Relaxed structures: Hg0.6875Zn0.1875Cd0.125S0.0625Te0.9375/Hg0.375Cd0.625Se0.5625Te0.4375 on CdTe(001)

Each layer is strained to the substrate's lattice, and an alloy is one quasirandom cell.

Bulk Hg0.6875Zn0.1875Cd0.125S0.0625Te0.9375, strained in its (001) plane (2 Cd, 11 Hg, 1 S, 15 Te and 3 Zn atoms), relaxed in r2SCAN+rVV10:
32
Lattice="9.232 0 0 0 9.232 0 0 0 12.4715" pbc="T T T"
Zn 4.65 0.191 0.613
Hg 9.158 4.686 0.701
Hg 4.664 4.533 0.763
Hg 9.174 9.212 0.792
Te 2.445 0.002 2.142
Te 2.29 4.577 2.255
Te 6.773 9.14 2.278
Te 6.932 4.685 2.416
Cd 2.322 6.937 3.793
Zn 6.894 6.948 3.829
Hg 2.32 2.234 3.857
Hg 6.941 2.227 3.871
Te 4.708 6.94 5.327
Te 9.126 6.935 5.32
Te 0.009 2.317 5.482
Te 4.63 2.334 5.479
Hg 4.633 4.698 7.029
Cd 4.629 9.207 6.992
Hg 9.161 9.203 7.047
Hg 9.153 4.669 7.093
Te 2.318 0.004 8.585
Te 2.324 4.558 8.638
Te 6.868 9.131 8.696
Te 6.86 4.701 8.767
Hg 2.433 6.909 10.166
Zn 6.887 6.947 10.193
Hg 2.526 2.242 10.317
Hg 6.778 2.262 10.27
Te 9.155 6.959 11.554
Te 0.008 2.309 11.686
S 4.656 2.197 11.841
Te 4.75 7.049 11.755

A superlattice of the two layers (18 Cd, 25 Hg, 1 S, 14 Se, 33 Te and 5 Zn atoms), relaxed in r2SCAN:
96
Lattice="9.232 0 0 0 9.232 0 0 0 36.6251" pbc="T T T"
Hg 9.196 0.04 0.707
Zn 4.643 0.126 0.659
Hg 9.212 4.6 0.684
Hg 4.627 4.539 0.775
Te 2.418 0.033 2.152
Te 6.812 9.153 2.248
Te 2.282 4.563 2.301
Te 6.948 4.692 2.367
Hg 6.941 2.255 3.848
Cd 2.288 6.956 3.785
Zn 6.908 6.95 3.793
Hg 2.329 2.234 3.912
Te 4.707 6.943 5.286
Te 9.111 6.946 5.328
Te 4.653 2.332 5.49
Te 9.224 2.32 5.488
Hg 4.637 4.72 7.022
Cd 4.637 9.188 6.985
Hg 9.149 4.68 7.087
Hg 9.157 9.21 7.06
Te 2.324 0.011 8.579
Te 2.324 4.564 8.63
Te 6.865 9.135 8.702
Te 6.86 4.706 8.766
Hg 2.425 6.912 10.164
Zn 6.888 6.949 10.196
Hg 2.516 2.249 10.322
Hg 6.783 2.267 10.28
Te 9.15 6.968 11.563
Te 0.004 2.311 11.708
Te 4.75 7.055 11.746
S 4.654 2.199 11.839
Zn 4.652 0.194 13.086
Hg 4.678 4.543 13.225
Hg 9.131 4.699 13.188
Hg 9.166 9.208 13.296
Te 2.455 9.223 14.615
Te 2.296 4.611 14.697
Te 6.758 9.15 14.777
Te 6.915 4.685 14.918
Hg 2.332 2.267 16.263
Cd 2.369 6.936 16.292
Zn 6.851 6.957 16.329
Hg 6.924 2.227 16.403
Te 9.137 6.929 17.758
Te 0.051 2.318 17.921
Te 4.702 6.923 17.894
Te 4.581 2.328 17.968
Cd 9.221 4.669 19.5
Hg 0.018 9.19 19.463
Cd 4.533 9.23 19.522
Cd 4.622 4.639 19.571
Se 2.292 4.624 20.908
Se 6.939 4.571 20.95
Se 2.287 0.003 20.953
Te 6.912 0.028 21.05
Hg 2.332 2.323 22.363
Cd 6.925 6.786 22.411
Hg 2.332 6.921 22.371
Cd 6.918 2.429 22.568
Se 4.583 2.338 23.919
Se 0.045 2.354 23.859
Te 0.026 6.901 23.963
Te 4.608 6.879 23.997
Hg 0.008 0.139 25.372
Hg 4.61 0.095 25.463
Hg 0.058 4.504 25.471
Cd 4.49 4.479 25.515
Te 2.278 0.042 27.046
Te 6.959 0.051 27.043
Se 2.283 4.56 27.007
Te 6.92 4.562 27.01
Cd 2.207 6.798 28.46
Cd 2.283 2.421 28.584
Cd 7.044 6.906 28.579
Cd 6.961 2.325 28.715
Se 0.048 2.366 30.049
Se 4.582 2.361 29.976
Se 0.049 6.857 30.049
Te 4.584 6.875 30.007
Hg 0.096 0.005 31.416
Cd 4.481 0.115 31.38
Cd 0.03 4.596 31.532
Cd 4.605 4.502 31.555
Te 6.905 0.053 32.843
Se 2.318 0.047 32.912
Se 6.927 4.523 32.912
Se 2.323 4.545 32.955
Cd 6.877 6.826 34.224
Hg 2.414 6.917 34.272
Hg 2.305 2.282 34.455
Cd 6.933 2.354 34.495
Te 0.011 6.924 35.743
Se 4.642 2.211 35.934
Se 9.226 2.319 35.868
Te 4.653 7.027 35.933
